Relaxed structures: P4/mmm TiAl(001) on I-4 Zr3Te(110)

6 cells of TiAl(001) on 1 of Zr3Te(110), with [010] along [001]; the film is strained by +0.7% and −4.5% in the plane and +2.1% along its normal. The learned potential PET-MAD placed the film on the substrate, for up to three pairs of terminations. DFT then relaxed up to 6 Å on each side of the interface, with the rest of the substrate held and the rest of the film rigid, and the same atoms of each slab alone.

The interface (18 Al, 8 Te, 18 Ti and 24 Zr atoms), relaxed in r2SCAN+rVV10:
68
Lattice="5.649 0 0 2.8245 8.0364 0 0 0 40.32" pbc="T T F"
Te 1.093 1.332 6.612
Te 7.21 6 7.16
Zr 3.91 0.934 7.56
Zr 4.361 6.733 7.902
Zr 5.786 3.671 8.181
Zr 2.803 4.289 9.526
Zr 1.526 1.289 9.655
Zr 6.93 7.059 9.986
Te 4.37 1.967 10.189
Te 4.101 6.625 10.745
Zr 5.863 4.206 11.264
Zr 5.724 0.776 12.516
Zr 2.609 2.53 12.599
Zr 2.609 5.507 12.932
Zr 5.724 7.26 13.015
Zr 5.865 3.852 14.254
Te 4.106 1.44 14.824
Te 4.367 6.077 15.343
Zr 1.289 0.984 15.494
Zr 7.184 6.747 15.8
Zr 2.75 3.769 16.008
Zr 5.602 4.277 17.512
Zr 4.311 1.341 17.765
Zr 4.072 7.089 18.036
Te 1.491 1.945 18.294
Te 6.87 6.67 18.735
Zr 3.009 4.297 19.065
Zr 2.811 0.72 20.772
Zr 5.509 2.546 20.847
Zr 5.373 5.515 20.948
Zr 2.821 7.44 21.041
Zr 2.694 4.038 21.633
Ti 1.305 1.233 23.309
Ti 4.205 1.222 23.354
Ti 6.962 6.568 23.408
Ti 4.144 6.569 23.485
Ti 4.223 3.89 23.632
Ti 6.846 3.893 23.623
Al 5.568 7.938 25.509
Al 8.376 7.91 25.515
Al 2.724 2.532 25.553
Al 5.553 2.508 25.577
Al 2.709 5.253 25.564
Al 5.553 5.278 25.588
Ti 1.322 1.21 27.643
Ti 4.144 1.212 27.638
Ti 4.132 3.897 27.621
Ti 6.963 3.894 27.62
Ti 4.14 6.583 27.634
Ti 6.963 6.583 27.646
Al 2.727 2.557 29.684
Al 5.552 2.557 29.684
Al 2.727 5.236 29.684
Al 5.552 5.236 29.684
Al 5.552 7.914 29.684
Al 8.376 7.914 29.684
Ti 1.315 1.218 31.759
Ti 4.139 1.218 31.759
Ti 4.139 3.897 31.759
Ti 6.964 3.897 31.759
Ti 4.139 6.576 31.759
Ti 6.964 6.576 31.759
Al 2.725 2.558 33.739
Al 5.549 2.558 33.739
Al 2.725 5.237 33.739
Al 5.549 5.237 33.739
Al 5.549 7.915 33.739
Al 8.374 7.915 33.739

The strained slab of P4/mmm TiAl(001) alone (18 Al and 18 Ti atoms), relaxed in r2SCAN+rVV10:
36
Lattice="5.649 0 0 2.8245 8.0364 0 0 0 24" pbc="T T F"
Ti 1.317 1.217 6.88
Ti 4.142 1.217 6.88
Ti 4.142 3.895 6.88
Ti 6.966 3.895 6.88
Ti 4.142 6.574 6.88
Ti 6.966 6.574 6.88
Al 2.73 2.556 8.869
Al 5.554 2.556 8.869
Al 2.73 5.235 8.869
Al 5.554 5.235 8.869
Al 5.554 7.914 8.869
Al 8.379 7.914 8.869
Ti 1.317 1.217 10.968
Ti 4.142 1.217 10.968
Ti 4.142 3.895 10.968
Ti 6.966 3.895 10.968
Ti 4.142 6.574 10.968
Ti 6.966 6.574 10.968
Al 2.73 2.556 13.008
Al 5.554 2.556 13.008
Al 2.73 5.235 13.008
Al 5.554 5.235 13.008
Al 5.554 7.914 13.008
Al 8.379 7.914 13.008
Ti 1.318 1.217 15.082
Ti 4.142 1.217 15.082
Ti 4.142 3.896 15.082
Ti 6.967 3.896 15.082
Ti 4.142 6.575 15.082
Ti 6.967 6.575 15.082
Al 2.728 2.557 17.062
Al 5.552 2.557 17.062
Al 2.728 5.236 17.062
Al 5.552 5.236 17.062
Al 5.552 7.915 17.062
Al 8.377 7.915 17.062

The interface (18 Al, 8 Te, 18 Ti and 24 Zr atoms), relaxed in r2SCAN+rVV10:
68
Lattice="5.649 0 0 2.8245 8.0364 0 0 0 40.32" pbc="T T F"
Te 1.093 1.332 6.659
Te 7.21 6 7.208
Zr 3.91 0.934 7.608
Zr 4.361 6.733 7.95
Zr 5.786 3.671 8.228
Zr 2.803 4.289 9.573
Zr 1.526 1.289 9.702
Zr 6.93 7.059 10.034
Te 4.37 1.967 10.236
Te 4.101 6.625 10.792
Zr 5.863 4.206 11.311
Zr 5.724 0.776 12.564
Zr 2.609 2.53 12.647
Zr 2.609 5.507 12.98
Zr 5.724 7.26 13.062
Zr 5.865 3.852 14.301
Te 4.106 1.44 14.872
Te 4.367 6.077 15.391
Zr 1.289 0.984 15.542
Zr 7.184 6.747 15.848
Zr 2.75 3.769 16.055
Zr 5.604 4.271 17.565
Zr 4.317 1.318 17.809
Zr 4.088 7.069 18.096
Te 1.494 1.943 18.328
Te 6.895 6.641 18.776
Zr 3.084 4.245 19.174
Zr 2.832 0.734 20.698
Zr 5.525 2.377 20.907
Zr 5.446 5.416 20.953
Zr 2.826 7.231 21.125
Zr 2.69 4.119 21.695
Al 1.346 0.82 23.295
Al 4.209 0.807 23.316
Al 6.96 6.123 23.426
Al 4.141 6.11 23.468
Al 4.313 3.431 23.629
Al 6.809 3.431 23.666
Ti 2.751 2.081 25.505
Ti 2.726 4.762 25.483
Ti 2.745 7.463 25.466
Ti 5.573 7.521 25.486
Ti 5.571 2.099 25.569
Ti 5.551 4.859 25.596
Al 1.337 0.771 27.602
Al 4.154 0.771 27.602
Al 1.339 3.458 27.605
Al 4.14 3.457 27.604
Al 6.985 6.149 27.599
Al 4.139 6.15 27.598
Ti 2.741 2.121 29.66
Ti 5.565 2.121 29.66
Ti 2.741 4.799 29.66
Ti 5.565 4.799 29.66
Ti 2.741 7.478 29.66
Ti 5.565 7.478 29.66
Al 1.328 0.783 31.711
Al 4.152 0.783 31.711
Al 1.328 3.462 31.711
Al 4.152 3.462 31.711
Al 4.152 6.141 31.711
Al 6.977 6.141 31.711
Ti 2.736 2.119 33.676
Ti 5.56 2.119 33.676
Ti 2.736 4.798 33.676
Ti 5.56 4.798 33.676
Ti 2.736 7.477 33.676
Ti 5.56 7.477 33.676

The strained slab of P4/mmm TiAl(001) alone (18 Al and 18 Ti atoms), relaxed in r2SCAN+rVV10:
36
Lattice="5.649 0 0 2.8245 8.0364 0 0 0 24" pbc="T T F"
Al 1.333 0.77 6.953
Al 4.158 0.77 6.953
Al 1.333 3.449 6.953
Al 4.157 3.449 6.953
Al 4.158 6.128 6.953
Al 6.982 6.128 6.953
Ti 2.745 2.11 8.892
Ti 5.569 2.109 8.892
Ti 2.745 4.788 8.892
Ti 5.57 4.788 8.892
Ti 2.746 7.467 8.892
Ti 5.57 7.467 8.892
Al 1.333 0.77 11
Al 4.158 0.77 11
Al 1.333 3.449 11
Al 4.158 3.449 11
Al 4.158 6.128 11
Al 6.982 6.128 11
Ti 2.746 2.109 13.046
Ti 5.57 2.109 13.046
Ti 2.746 4.788 13.046
Ti 5.57 4.788 13.046
Ti 2.746 7.467 13.046
Ti 5.57 7.467 13.046
Al 1.333 0.772 15.098
Al 4.157 0.772 15.098
Al 1.333 3.451 15.098
Al 4.157 3.451 15.098
Al 4.157 6.129 15.098
Al 6.982 6.129 15.098
Ti 2.741 2.108 17.063
Ti 5.565 2.108 17.063
Ti 2.741 4.787 17.063
Ti 5.565 4.787 17.063
Ti 2.741 7.466 17.063
Ti 5.565 7.466 17.063

The interface (18 Al, 8 Te, 18 Ti and 24 Zr atoms), relaxed in r2SCAN+rVV10:
68
Lattice="5.649 0 0 2.8245 8.0364 0 0 0 40.32" pbc="T T F"
Te 4.37 2.056 6.943
Zr 2.596 4.407 6.969
Zr 1.516 1.403 7.156
Zr 7.032 7.237 7.619
Te 4.213 6.648 7.845
Zr 5.861 4.184 8.537
Zr 5.713 0.875 9.729
Zr 2.692 2.586 9.724
Zr 2.622 5.569 10.152
Zr 5.705 7.304 10.286
Zr 5.865 3.852 11.478
Te 4.106 1.44 12.048
Te 4.367 6.077 12.567
Zr 1.289 0.984 12.718
Zr 7.184 6.747 13.024
Zr 2.75 3.769 13.232
Zr 5.574 4.268 14.784
Zr 4.36 1.29 14.991
Zr 4.114 7.053 15.297
Te 1.543 1.96 15.448
Te 6.931 6.596 15.967
Zr 3.037 4.181 16.526
Zr 2.885 0.758 17.764
Zr 5.47 2.477 17.862
Zr 5.455 5.473 18.203
Zr 2.882 7.217 18.282
Zr 2.99 3.845 19.445
Te 1.429 1.454 20.239
Zr 4.255 0.788 20.644
Zr 5.425 3.687 20.94
Zr 4.453 6.69 20.882
Te 7.28 5.976 20.953
Ti 3.026 2.027 22.943
Ti 3.166 4.674 23.012
Ti 5.807 1.936 23.143
Ti 5.929 4.736 23.343
Ti 2.992 7.317 23.339
Ti 5.87 7.387 23.252
Al 1.642 0.683 25.221
Al 4.417 0.687 25.233
Al 1.699 3.313 25.195
Al 4.441 3.322 25.203
Al 4.448 6 25.253
Al 7.317 5.996 25.273
Ti 3.043 1.993 27.321
Ti 5.871 1.999 27.29
Ti 3.062 4.657 27.33
Ti 5.889 4.669 27.267
Ti 3.047 7.352 27.277
Ti 5.868 7.358 27.299
Al 1.64 0.653 29.352
Al 4.465 0.653 29.352
Al 1.64 3.332 29.352
Al 4.465 3.332 29.352
Al 4.465 6.01 29.352
Al 7.289 6.01 29.352
Ti 3.052 1.993 31.427
Ti 5.877 1.993 31.427
Ti 3.052 4.672 31.427
Ti 5.877 4.672 31.427
Ti 3.052 7.351 31.427
Ti 5.877 7.351 31.427
Al 1.638 0.654 33.407
Al 4.462 0.654 33.407
Al 1.638 3.333 33.407
Al 4.462 3.333 33.407
Al 4.462 6.012 33.407
Al 7.287 6.012 33.407
